Relaxed structures from a DFT study of Ge on Al's site next to Si on Al's site in Al2O3 (R-3c)

They can include metastable forms, forms that only their symmetry keeps from distorting, and reference structures, such as a clean host or a free molecule. Many lattices were held, and may come from another functional. Learned potentials proposed many of the starting structures, and made any amorphous part.

A supercell with the defect (74 Al, 1 Ge, 114 O and 1 Si atoms, charge -2), relaxed in r2SCAN:
190
Lattice="4.7596 10.9917 -4.3321 7.1393 -9.6178 -4.3321 -11.8989 -1.374 -4.3321" pbc="T T T"
Al 0.001 0.003 -11.038
Al -0.009 -2.747 -10.596
Al -2.376 1.386 -10.596
Al 2.387 1.37 -10.596
O -3.126 -2.865 -9.755
O 1.666 -2.874 -9.768
O 4.047 -1.271 -9.755
O -3.323 -0.001 -9.768
O 1.659 2.883 -9.768
O -0.92 4.145 -9.755
O -3.108 -5.381 -9.747
O -0.922 -4.134 -9.744
O -0.725 -1.265 -9.729
O 1.461 0.008 -9.729
O 6.218 0.003 -9.747
O -0.735 1.265 -9.729
O 4.044 1.272 -9.744
O -3.12 2.871 -9.744
O -3.108 5.387 -9.747
Al -4.764 -5.484 -8.902
Al -0.008 -5.503 -8.909
Al -2.387 -1.376 -8.946
Al 2.388 -1.375 -8.946
Al 7.135 -1.38 -8.902
Al 4.773 2.748 -8.909
Al -4.763 2.764 -8.909
Al 0 2.76 -8.946
Al -2.369 6.873 -8.902
Al -4.785 -8.259 -8.4
Al -2.391 -4.137 -8.443
Al 2.383 -4.124 -8.437
Al -4.765 0.003 -8.437
Al 4.781 0.002 -8.443
Al 9.549 -0.011 -8.4
Al -2.389 4.144 -8.443
Al 2.383 4.13 -8.437
Al -4.762 8.279 -8.4
Al 0.001 0.003 -8.286
O 0.987 -1.51 -7.657
O -1.803 -0.095 -7.658
O 0.818 1.614 -7.657
O -3.83 -9.614 -7.551
O -1.644 -8.356 -7.58
O -4.043 -6.752 -7.576
O 0.729 -6.773 -7.583
O -6.228 -5.477 -7.576
O -1.465 -5.512 -7.594
O 3.296 -5.485 -7.577
O 0.731 -4.269 -7.592
O -4.036 -4.239 -7.587
O 5.492 -4.229 -7.591
O -1.679 -2.658 -7.639
O 3.16 -2.663 -7.59
O 7.86 -2.651 -7.576
O -6.411 -2.637 -7.59
O -3.888 -1.4 -7.59
O 5.692 -1.372 -7.587
O -6.4 -0.107 -7.577
O 3.145 -0.121 -7.639
O 7.872 -0.121 -7.576
O -4.065 1.507 -7.592
O 5.51 1.492 -7.594
O 10.245 1.495 -7.551
O -6.232 2.76 -7.583
O -1.464 2.788 -7.64
O 3.335 2.772 -7.592
O 8.062 2.759 -7.58
O -4.043 4.03 -7.594
O 5.505 4.022 -7.583
O 0.729 4.072 -7.59
O -6.417 5.607 -7.58
O -1.654 5.62 -7.587
O 3.105 5.601 -7.577
O -3.828 6.882 -7.576
O 0.92 6.875 -7.59
O -6.413 8.129 -7.551
O -1.631 8.137 -7.576
O -6.422 -8.328 -7.528
O 10.427 -1.394 -7.528
O -4.003 9.731 -7.528
Al -2.387 -6.881 -6.754
Al -0.032 -2.824 -6.78
Al -2.431 1.445 -6.78
Al 2.465 1.388 -6.78
Al 7.156 1.378 -6.754
Al -4.767 5.512 -6.754
Al -7.145 -6.854 -6.737
Al 2.385 -6.864 -6.735
Al -4.793 -2.771 -6.737
Al 4.8 -2.762 -6.737
Al 9.512 -2.756 -6.737
Al -7.139 1.372 -6.735
Al -0.005 5.541 -6.737
Al 4.756 5.502 -6.736
Al -2.365 9.619 -6.737
Al 2.393 -9.618 -6.255
Al -4.756 -5.495 -6.263
Al 0.006 -5.545 -6.263
Al -2.473 -1.41 -6.307
Al 2.461 -1.433 -6.307
Al 7.14 -1.368 -6.263
Al -9.528 2.742 -6.255
Al -4.807 2.772 -6.263
Al 4.803 2.782 -6.263
Al 0.014 2.851 -6.307
Al -2.382 6.871 -6.263
Al 7.137 6.885 -6.255
Al 4.765 -5.498 -6.249
Al -7.146 -1.372 -6.249
Al 2.383 6.879 -6.249
Ge 0 0.003 -5.722
O -0.897 -1.782 -5.472
O 1.995 0.118 -5.472
O -1.097 1.673 -5.472
O 3.992 -9.73 -5.374
O 1.652 -8.129 -5.421
O 6.371 -7.971 -5.351
O -0.917 -6.888 -5.42
O 3.826 -6.861 -5.411
O -3.106 -5.604 -5.423
O 1.655 -5.608 -5.418
O 6.403 -5.529 -5.417
O -0.725 -4.118 -5.414
O -5.489 -4.019 -5.418
O 4.028 -4.009 -5.409
O -7.992 -2.776 -5.417
O -3.343 -2.773 -5.429
O 1.45 -2.75 -5.429
O 6.229 -2.74 -5.418
O -10.091 -1.528 -5.351
O -5.488 -1.479 -5.409
O 4.077 -1.505 -5.429
O -7.857 0.122 -5.411
O -3.108 0.124 -5.429
O 6.409 0.116 -5.424
O -10.424 1.413 -5.374
O -5.686 1.376 -5.418
O 3.933 1.435 -5.414
O -7.868 2.639 -5.421
O 1.66 2.635 -5.428
O -3.206 2.693 -5.414
O 6.428 2.654 -5.42
O -5.509 4.244 -5.42
O 4.033 4.241 -5.418
O -0.732 4.287 -5.429
O -3.302 5.496 -5.424
O 1.461 5.497 -5.409
O 6.217 5.499 -5.421
O 4.033 6.748 -5.411
O -0.738 6.768 -5.418
O 1.59 8.314 -5.417
O 6.434 8.327 -5.374
O 3.72 9.507 -5.351
Al 4.802 -8.257 -4.598
Al -2.386 -4.125 -4.575
Al 2.377 -4.117 -4.567
Al -9.554 -0.025 -4.598
Al -4.756 0.005 -4.567
Al 4.769 0 -4.575
Al -2.381 4.134 -4.575
Al 2.38 4.121 -4.567
Al 4.753 8.292 -4.598
Al 2.401 -6.868 -4.095
Al -0.027 -2.808 -4.124
Al -4.748 -2.732 -4.085
Al 4.743 -2.742 -4.085
Al -7.15 1.36 -4.095
Al -2.42 1.432 -4.124
Al 2.449 1.385 -4.124
Al 0.007 5.483 -4.085
Al 4.751 5.518 -4.095
Si 0 0.003 -3.51
O 0.918 -4.136 -3.256
O -4.043 1.278 -3.256
O 3.126 2.867 -3.256
O 3.108 -5.372 -3.249
O -1.663 -2.873 -3.245
O 3.095 -2.842 -3.239
O -4.011 -1.254 -3.239
O -6.208 0 -3.249
O 3.323 0.001 -3.245
O -1.659 2.882 -3.245
O 0.918 4.105 -3.239
O 3.102 5.382 -3.249
O 0.731 -1.413 -3.148
O -1.592 0.079 -3.147
O 0.862 1.344 -3.148
Al -2.345 -1.374 -2.297
Al 2.366 -1.34 -2.297
Al -0.019 2.723 -2.297
